Relaxed surfaces of Co2Rh3 (P-3m1)

Miller indices refer to the conventional cell with roughly a = 2.6 Å, c = 10.5 Å. A slab's termination, or an adsorbate's site, needn't be the most stable one. Unless it was free, the lattice is the bulk crystal's, which may come from another functional.

A (0001) slab (4 Co and 6 Rh atoms), relaxed in r2SCAN:
10
Lattice="2.6494 0 0 -1.3247 2.2945 0 0 0 33.2525" pbc="T T F"
Rh 0 1.53 7.19
Co 1.325 0.765 9.208
Rh 0 0 11.336
Co 0 1.53 13.443
Rh 1.325 0.765 15.489
Rh 0 1.53 17.764
Co 1.325 0.765 19.809
Rh 0 0 21.916
Co 0 1.53 24.045
Rh 1.325 0.765 26.062

A (01-11) slab (20 Co and 30 Rh atoms), relaxed in r2SCAN:
50
Lattice="2.6494 0 0 0 21.6838 0 0 0 24.5401" pbc="T T F"
Rh 0 7.037 7.231
Rh 1.325 17.879 7.231
Co 1.325 9.188 7.7
Co 0 20.03 7.7
Rh 1.325 0.548 7.828
Rh 0 11.389 7.828
Co 0 2.769 8.276
Rh 1.325 4.916 8.286
Co 1.325 13.611 8.276
Rh 0 15.758 8.286
Rh 1.325 7.445 9.453
Rh 0 18.287 9.453
Co 0 9.615 9.751
Co 1.325 20.456 9.751
Rh 0 0.978 10.038
Rh 1.325 11.82 10.038
Co 1.325 3.219 10.3
Co 0 14.061 10.3
Rh 0 5.357 10.588
Rh 1.325 16.199 10.588
Rh 0 7.926 11.703
Rh 1.325 18.768 11.703
Co 1.325 10.08 12.024
Co 0 20.922 12.024
Rh 1.325 1.457 12.27
Rh 0 12.299 12.27
Co 0 3.675 12.516
Co 1.325 14.517 12.516
Rh 1.325 5.829 12.837
Rh 0 16.671 12.837
Rh 1.325 8.398 13.952
Rh 0 19.24 13.952
Co 0 10.537 14.24
Co 1.325 21.379 14.24
Rh 0 1.935 14.502
Rh 1.325 12.777 14.502
Co 1.325 4.141 14.789
Co 0 14.983 14.789
Rh 0 6.31 15.087
Rh 1.325 17.152 15.087
Co 0 0.144 16.264
Rh 0 8.84 16.254
Co 1.325 10.986 16.264
Rh 1.325 19.682 16.254
Rh 1.325 2.366 16.712
Rh 0 13.208 16.712
Co 0 4.567 16.84
Co 1.325 15.409 16.84
Rh 1.325 6.719 17.309
Rh 0 17.561 17.309

A (01-12) slab (20 Co and 30 Rh atoms), relaxed in r2SCAN:
50
Lattice="2.6494 0 0 0 23.0946 0 0 0 23.2596" pbc="T T F"
Rh 0 4.413 7.145
Rh 0 15.961 7.145
Rh 0 0.04 7.449
Rh 0 11.587 7.449
Co 1.325 2.315 7.486
Co 1.325 13.862 7.486
Rh 0 7.154 7.656
Co 1.325 9.38 7.708
Rh 0 18.701 7.656
Co 1.325 20.927 7.708
Rh 1.325 5.36 9.23
Rh 1.325 16.907 9.23
Co 0 3.184 9.374
Co 0 14.731 9.374
Rh 1.325 0.901 9.541
Rh 1.325 12.448 9.541
Co 0 10.213 9.625
Co 0 21.761 9.625
Rh 1.325 8.032 9.78
Rh 1.325 19.58 9.78
Rh 0 6.239 11.368
Rh 0 17.786 11.368
Co 1.325 4.058 11.457
Co 1.325 15.606 11.457
Rh 0 1.824 11.63
Rh 0 13.371 11.63
Co 1.325 11.136 11.803
Co 1.325 22.684 11.803
Rh 0 8.956 11.892
Rh 0 20.503 11.892
Rh 1.325 7.162 13.48
Rh 1.325 18.71 13.48
Co 0 4.981 13.635
Co 0 16.529 13.635
Rh 1.325 2.747 13.719
Rh 1.325 14.294 13.719
Co 0 0.463 13.886
Co 0 12.011 13.886
Rh 1.325 9.835 14.029
Rh 1.325 21.382 14.029
Co 1.325 5.815 15.551
Rh 0 8.041 15.603
Co 1.325 17.362 15.551
Rh 0 19.588 15.603
Co 1.325 1.333 15.774
Rh 0 3.608 15.811
Co 1.325 12.88 15.774
Rh 0 15.155 15.811
Rh 0 10.781 16.114
Rh 0 22.329 16.114

A (01-13) slab (24 Co and 36 Rh atoms), relaxed in r2SCAN:
60
Lattice="2.6494 0 0 0 25.2716 0 0 0 27.8496" pbc="T T F"
Rh 0 4.204 7.199
Co 1.325 2.214 7.864
Rh 0 25.25 8.192
Co 1.325 23.131 8.804
Rh 1.325 5.528 9.065
Rh 0 18.165 9.091
Rh 0 20.937 9.13
Co 0 3.426 9.566
Co 1.325 16.164 9.79
Rh 1.325 1.2 10.116
Rh 0 13.931 10.138
Co 0 24.285 10.559
Co 1.325 11.819 10.751
Rh 0 6.909 10.86
Rh 0 9.618 11.05
Rh 1.325 19.431 10.991
Rh 1.325 22.166 11.07
Co 1.325 4.76 11.451
Co 0 17.318 11.502
Rh 0 2.515 11.987
Rh 1.325 15.123 12.071
Co 0 12.942 12.521
Co 1.325 0.357 12.572
Rh 1.325 8.093 12.867
Rh 0 20.684 12.928
Rh 1.325 10.826 13.003
Rh 0 23.456 12.989
Co 0 5.949 13.271
Co 1.325 18.565 13.441
Rh 1.325 3.787 13.877
Rh 0 16.348 13.973
Co 0 1.571 14.408
Co 1.325 14.187 14.579
Rh 0 9.31 14.847
Rh 1.325 21.952 14.86
Rh 1.325 24.723 14.921
Rh 0 12.043 14.983
Co 1.325 7.193 15.329
Co 0 19.779 15.277
Rh 0 5.012 15.779
Rh 1.325 17.621 15.862
Co 1.325 2.816 16.347
Co 0 15.375 16.399
Rh 1.325 10.517 16.8
Rh 0 23.241 16.779
Rh 0 0.704 16.859
Rh 1.325 13.226 16.99
Co 0 8.316 17.098
Co 1.325 21.122 17.29
Rh 1.325 6.204 17.712
Rh 0 18.935 17.733
Co 0 3.971 18.06
Co 1.325 16.709 18.284
Rh 1.325 24.469 18.72
Rh 1.325 1.97 18.758
Rh 0 14.607 18.785
Co 0 22.276 19.044
Rh 1.325 20.158 19.657
Co 0 17.923 19.985
Rh 1.325 15.932 20.65
